Relaxed crystal structures

CuCd4O5 (I4/m), relaxed in r2SCANh:
{"group": "I4/m", "cell": {"a": 7.161, "c": 4.773}, "sites": [["Cu", "2a", 0, 0, 0], ["Cd", "8h", 0.2043, 0.4022, 0], ["O", "2b", 0, 0, 0.5], ["O", "8h", 0.2773, 0.0841, 0]]}

CuCd4O5 (P-1), relaxed in r2SCAN+U:
{"group": "P-1", "cell": {"a": 3.321, "b": 5.762, "c": 7.18, "alpha": 75.65, "beta": 77.52, "gamma": 70.6}, "sites": [["Cu", "1a", 0, 0, 0], ["Cd", "2i", 0.8216, 0.6005, 0.8068], ["Cd", "2i", 0.5961, 0.1969, 0.6051], ["O", "2i", 0.5092, 0.2811, 0.9058], ["O", "2i", 0.811, 0.0968, 0.2823], ["O", "1g", 0, 0.5, 0.5]]}

CuIn2O4 (Imma), relaxed in r2SCAN+U:
{"group": "Imma", "cell": {"a": 6.267, "b": 6.054, "c": 9.355}, "sites": [["Cu", "4b", 0, 0, 0.5], ["In", "4c", 0.25, 0.25, 0.25], ["In", "4e", 0, 0.25, 0.8958], ["O", "8h", 0, 0.4871, 0.2406], ["O", "8i", 0.2137, 0.25, 0.486]]}

CuCd3O4 (P-4m2), relaxed in r2SCAN+U:
{"group": "P-4m2", "cell": {"a": 3.752, "c": 8.081}, "sites": [["Cu", "1a", 0, 0, 0], ["Cd", "2f", 0.5, 0.5, 0.211], ["Cd", "1d", 0, 0, 0.5], ["O", "2g", 0, 0.5, 0.0624], ["O", "2g", 0, 0.5, 0.6434]]}

CuCd4O5 (C2/m), relaxed in r2SCAN+U:
{"group": "C2/m", "cell": {"a": 6.572, "b": 3.931, "c": 11.334, "beta": 101.38}, "sites": [["Cu", "2a", 0, 0, 0], ["O", "2b", 0, 0.5, 0], ["O", "4i", 0.0583, 0, 0.18], ["O", "4i", 0.7936, 0, 0.3934], ["Cd", "4i", 0.7214, 0, 0.1792], ["Cd", "4i", 0.1335, 0, 0.3936]]}

CuCd2O3 (C2/c), relaxed in r2SCAN+U:
{"group": "C2/c", "cell": {"a": 13.395, "b": 3.364, "c": 6.682, "beta": 104.47}, "sites": [["Cu", "4a", 0, 0, 0], ["Cd", "8f", 0.1608, 0.4886, 0.3302], ["O", "4e", 0, 0.7113, 0.25], ["O", "8f", 0.1584, -0.0017, 0.0791]]}

CuCd2O3 (P21/c), relaxed in r2SCAN+U:
{"group": "P2_1/c", "cell": {"a": 7.849, "b": 3.328, "c": 5.473, "beta": 92.5}, "sites": [["Cu", "2a", 0, 0, 0], ["Cd", "4e", 0.3219, 0.9727, 0.6487], ["O", "4e", 0.1429, 0.0875, 0.3048], ["O", "2b", 0.5, 0, 0]]}

CuCd3O4 (C2/m), relaxed in r2SCAN+U:
{"group": "C2/m", "cell": {"a": 6.601, "b": 8.987, "c": 3.367, "beta": 94.95}, "sites": [["Cu", "2a", 0, 0, 0], ["Cd", "2b", 0, 0.5, 0], ["Cd", "4f", 0.25, 0.25, 0.5], ["O", "4i", 0.253, 0, 0.3867], ["O", "4g", 0, 0.2239, 0]]}

CuSnO3 (P-1), relaxed in r2SCAN+U:
{"group": "P-1", "cell": {"a": 5.114, "b": 5.323, "c": 5.387, "alpha": 64.16, "beta": 88.69, "gamma": 63.8}, "sites": [["Cu", "2i", 0.1402, 0.2174, 0.4384], ["Sn", "2i", 0.3469, 0.7971, 0.0496], ["O", "2i", 0.0448, 0.002, 0.2562], ["O", "2i", 0.2845, 0.2535, 0.7562], ["O", "2i", 0.3991, 0.3552, 0.2173]]}

CuCd3O4 (Pmma), relaxed in r2SCAN+U:
{"group": "Pmma", "cell": {"a": 6.66, "b": 8.848, "c": 3.358}, "sites": [["Cu", "2a", 0, 0, 0], ["Cd", "4k", 0.25, 0.2361, 0.5119], ["Cd", "2b", 0, 0.5, 0], ["O", "2e", 0.25, 0, 0.2921], ["O", "4g", 0, 0.2336, 0], ["O", "2f", 0.25, 0.5, 0.5041]]}

CuCd3O4 (Pm), relaxed in r2SCAN+U:
{"group": "Pm", "cell": {"a": 5.711, "b": 3.676, "c": 5.572, "beta": 97.23}, "sites": [["Cu", "1a", 0, 0, 0], ["Cd", "1a", 0.3166, 0, 0.4739], ["Cd", "1b", 0.5041, 0.5, 0.9877], ["Cd", "1b", 0.8507, 0.5, 0.5138], ["O", "1a", 0.9337, 0, 0.3335], ["O", "1a", 0.3046, 0, 0.8676], ["O", "1b", 0.4722, 0.5, 0.3782], ["O", "1b", 0.8829, 0.5, 0.9122]]}
